Relaxed structures from a DFT study of the Σ3 (55-7)/(-1-13)[1-10] asymmetric tilt grain boundary in diamond-cubic Ge

They can include metastable forms and reference structures, such as a clean host or a free molecule. Learned potentials proposed many of the starting structures, and made any amorphous part.

One form of the boundary (Ge124), relaxed in r2SCAN:
124
Lattice="4.014 0 0 -2.007 19.9694 0 -0.3296 -9.165 35.8326" pbc="T T T"
Ge 0.004 12.882 0.029
Ge -0.001 10.478 0.482
Ge 2.019 16.385 0.725
Ge 2.01 13.951 0.95
Ge 2.015 -0.221 1.259
Ge -0.002 3.18 1.71
Ge 0.016 17.31 1.823
Ge 0.009 0.78 2.291
Ge 1.992 6.697 2.379
Ge 2.006 4.271 2.616
Ge -0.021 10.065 2.861
Ge 1.996 13.519 3.333
Ge -0.02 7.683 3.404
Ge 1.982 11.114 3.73
Ge 0.04 16.843 4.335
Ge -0.011 14.278 4.537
Ge 0.026 0.444 4.783
Ge 2.026 4.019 5.018
Ge -1.954 17.933 5.327
Ge 2.034 1.61 5.656
Ge -0.035 7.513 5.872
Ge 0.021 5.002 6.104
Ge 1.953 11.12 6.147
Ge -0.062 12.555 6.471
Ge 1.959 8.677 6.797
Ge -1.867 17.371 7.775
Ge 2.089 2.262 8.024
Ge 0.063 3.682 8.205
Ge 0.142 16.129 8.526
Ge -0.147 13.69 8.617
Ge 1.875 8.446 9.259
Ge 0.21 -0.811 9.528
Ge 2.187 0.559 9.736
Ge 1.819 13.008 9.877
Ge -0.13 7.285 10.133
Ge -0.058 4.826 10.375
Ge 1.837 10.643 10.558
Ge 0.445 16.384 10.969
Ge 0.391 -2.285 11.478
Ge 1.944 4.116 11.642
Ge 1.99 1.655 11.97
Ge -0.187 10.459 11.958
Ge 1.391 14.304 11.966
Ge -0.165 8.099 12.426
Ge -0.029 1.032 13.275
Ge -0.546 14.034 13.407
Ge 1.838 7.498 13.64
Ge 0.014 -1.39 13.724
Ge 1.89 5.089 13.899
Ge -0.388 11.695 14.042
Ge 1.989 -2.121 14.973
Ge -0.12 4.495 15.162
Ge 1.642 11.106 15.302
Ge -0.081 2.079 15.484
Ge -0.21 15.41 15.46
Ge 1.75 8.715 15.748
Ge 1.924 1.42 16.726
Ge 1.807 14.814 16.811
Ge -0.247 8.137 16.999
Ge 1.96 -1.006 17.165
Ge -0.168 5.715 17.296
Ge 1.733 12.405 17.372
Ge -0.055 -1.601 18.461
Ge 1.846 5.09 18.537
Ge -0.283 11.811 18.668
Ge 1.924 2.668 18.833
Ge -0.129 -4.009 19.022
Ge -0.246 9.384 19.107
Ge -0.073 2.09 20.085
Ge 1.758 8.725 20.348
Ge 1.887 -4.605 20.373
Ge 0.036 -0.302 20.53
Ge 1.798 6.31 20.671
Ge -0.311 12.925 20.86
Ge 2.066 -0.89 21.79
Ge -0.213 5.715 21.934
Ge 1.663 12.194 22.108
Ge -0.16 3.307 22.193
Ge 2.224 -3.229 22.426
Ge 1.707 9.773 22.558
Ge 1.842 2.706 23.407
Ge 0.286 -3.5 23.867
Ge 1.864 0.346 23.874
Ge -0.313 9.149 23.863
Ge -0.267 6.689 24.19
Ge 1.287 13.089 24.354
Ge 1.233 -5.579 24.863
Ge -0.159 0.162 25.274
Ge 1.736 5.979 25.458
Ge 1.808 3.52 25.699
Ge -0.142 -2.204 25.955
Ge -0.51 10.245 26.096
Ge 1.468 11.615 26.305
Ge -0.198 2.358 26.574
Ge 1.824 -2.885 27.216
Ge 1.535 -5.324 27.307
Ge 1.614 7.122 27.628
Ge -0.412 8.542 27.809
Ge 3.544 -6.566 28.058
Ge -0.281 2.127 29.036
Ge 1.739 -1.751 29.362
Ge -0.276 -0.315 29.685
Ge 1.657 5.802 29.729
Ge 1.713 3.291 29.961
Ge -0.357 9.194 30.176
Ge 3.631 -7.129 30.506
Ge -0.349 6.786 30.814
Ge 1.651 10.36 31.049
Ge 1.688 -3.474 31.296
Ge 1.637 -6.038 31.498
Ge -0.305 -0.31 32.103
Ge 1.697 3.121 32.429
Ge -0.319 -2.715 32.5
Ge 1.699 0.74 32.972
Ge -0.329 6.533 33.216
Ge -0.314 4.107 33.453
Ge 1.668 10.024 33.541
Ge 1.661 -6.505 34.009
Ge 1.679 7.624 34.123
Ge -0.337 11.025 34.574
Ge -0.332 -3.147 34.882
Ge -0.341 -5.581 35.107
Ge 1.679 0.326 35.351
Ge 1.673 -2.077 35.803
